Relaxed structures: Zn0.3125Cd0.6875Te/Zn0.25Cd0.3125Mg0.4375Te on Zn0.375Cd0.625Te(001)

Each layer is strained to the substrate's lattice, and an alloy is one quasirandom cell.

Bulk Zn0.25Cd0.3125Mg0.4375Te, strained in its (001) plane (5 Cd, 7 Mg, 16 Te and 4 Zn atoms), relaxed in r2SCAN+rVV10:
32
Lattice="8.9972 0 0 0 8.9972 0 0 0 12.8214" pbc="T T T"
Zn 0.015 0.012 0.842
Cd 0.024 4.496 0.846
Mg 4.488 4.5 0.824
Zn 4.491 0.017 0.852
Te 6.752 0.011 2.285
Te 2.251 0.065 2.341
Te 2.299 4.409 2.516
Te 6.707 4.518 2.456
Zn 2.271 2.182 3.976
Mg 6.72 2.218 3.98
Mg 2.277 6.781 3.978
Mg 6.72 6.814 3.997
Te 0.077 2.269 5.476
Te 4.416 2.159 5.578
Te 0.005 6.712 5.55
Te 4.492 6.822 5.656
Cd 0.001 0.018 7.159
Zn 4.484 0.014 7.151
Mg 0.023 4.473 7.187
Mg 4.478 4.472 7.184
Te 2.349 0.004 8.709
Te 6.636 8.97 8.705
Te 2.251 4.503 8.832
Te 6.749 4.516 8.808
Cd 6.729 2.2 10.42
Mg 6.722 6.782 10.439
Cd 2.272 2.201 10.45
Cd 2.269 6.806 10.46
Te 8.993 2.144 12.098
Te 4.507 2.173 12.143
Te 4.52 6.841 12.146
Te 8.976 6.862 12.1

A superlattice of the two layers (21 Cd, 11 Mg, 48 Te and 16 Zn atoms), relaxed in r2SCAN:
96
Lattice="8.9972 0 0 0 8.9972 0 0 0 38.5119" pbc="T T T"
Zn 4.504 0.049 0.74
Cd 4.517 4.465 0.686
Zn 8.993 4.456 0.716
Zn 8.989 0.041 0.752
Te 2.251 0.011 2.169
Te 6.745 0.113 2.239
Te 2.158 4.498 2.225
Te 6.848 4.396 2.298
Cd 2.236 2.235 3.891
Zn 6.763 2.24 3.86
Cd 2.234 6.772 3.877
Cd 6.764 6.771 3.871
Te 4.604 2.254 5.431
Te 8.891 2.242 5.457
Te 0.01 6.75 5.588
Te 4.489 6.747 5.559
Cd 0.014 0.045 7.214
Cd 4.48 0.048 7.205
Cd 0.013 4.448 7.223
Cd 4.482 4.454 7.212
Te 6.751 0.003 8.868
Te 2.239 0.115 8.947
Te 6.744 4.499 8.888
Te 2.249 4.388 8.966
Zn 2.228 2.243 10.548
Cd 2.22 6.759 10.546
Cd 6.774 2.241 10.562
Cd 6.776 6.759 10.559
Te 4.399 2.172 12.088
Te 0.101 2.264 12.175
Te 4.506 6.841 12.211
Te 8.988 6.731 12.302
Zn 0.002 0.04 13.674
Zn 4.501 0.05 13.675
Zn 0.003 4.454 13.734
Cd 4.513 4.465 13.74
Te 2.252 0.013 15.105
Te 6.751 0.114 15.155
Te 6.859 4.386 15.332
Te 2.148 4.499 15.28
Zn 6.768 2.183 16.846
Cd 6.767 6.811 16.833
Cd 2.237 2.19 16.889
Cd 2.236 6.82 16.868
Te 4.613 2.166 18.418
Te 8.891 2.132 18.459
Te 4.502 6.836 18.54
Te 0.003 6.861 18.578
Zn 4.508 0.042 20.035
Mg 4.506 4.461 20.006
Zn 8.994 0.038 20.085
Cd 0.002 4.456 20.081
Te 6.735 0.008 21.526
Te 2.267 0.098 21.543
Te 2.314 4.398 21.714
Te 6.686 4.494 21.695
Zn 2.287 2.195 23.221
Mg 6.723 2.201 23.233
Mg 2.28 6.789 23.177
Mg 6.717 6.797 23.224
Te 0.083 2.266 24.725
Te 4.426 2.161 24.835
Te 0.012 6.707 24.771
Te 4.484 6.818 24.881
Cd 0.005 0.005 26.412
Zn 4.483 0.003 26.401
Mg 0.016 4.477 26.436
Mg 4.487 4.48 26.434
Te 2.353 8.992 27.977
Te 6.635 8.967 27.971
Te 2.253 4.497 28.078
Te 6.748 4.522 28.069
Cd 2.28 2.203 29.721
Cd 6.715 2.204 29.7
Cd 2.279 6.789 29.734
Mg 6.714 6.783 29.715
Te 8.995 2.149 31.37
Te 4.521 6.821 31.449
Te 8.973 6.851 31.364
Te 4.5 2.181 31.455
Zn 0.016 0.005 32.928
Zn 4.484 0.007 32.983
Cd 0.022 4.497 32.958
Mg 4.474 4.498 32.996
Te 6.772 8.995 34.395
Te 2.222 0.052 34.469
Te 6.724 4.513 34.601
Te 2.264 4.432 34.682
Zn 2.212 2.178 36.111
Mg 6.774 2.194 36.1
Mg 6.778 6.817 36.131
Mg 2.212 6.802 36.169
Te 4.426 2.124 37.604
Te 0.066 2.225 37.71
Te 4.517 6.882 37.722
Te 8.972 6.765 37.833
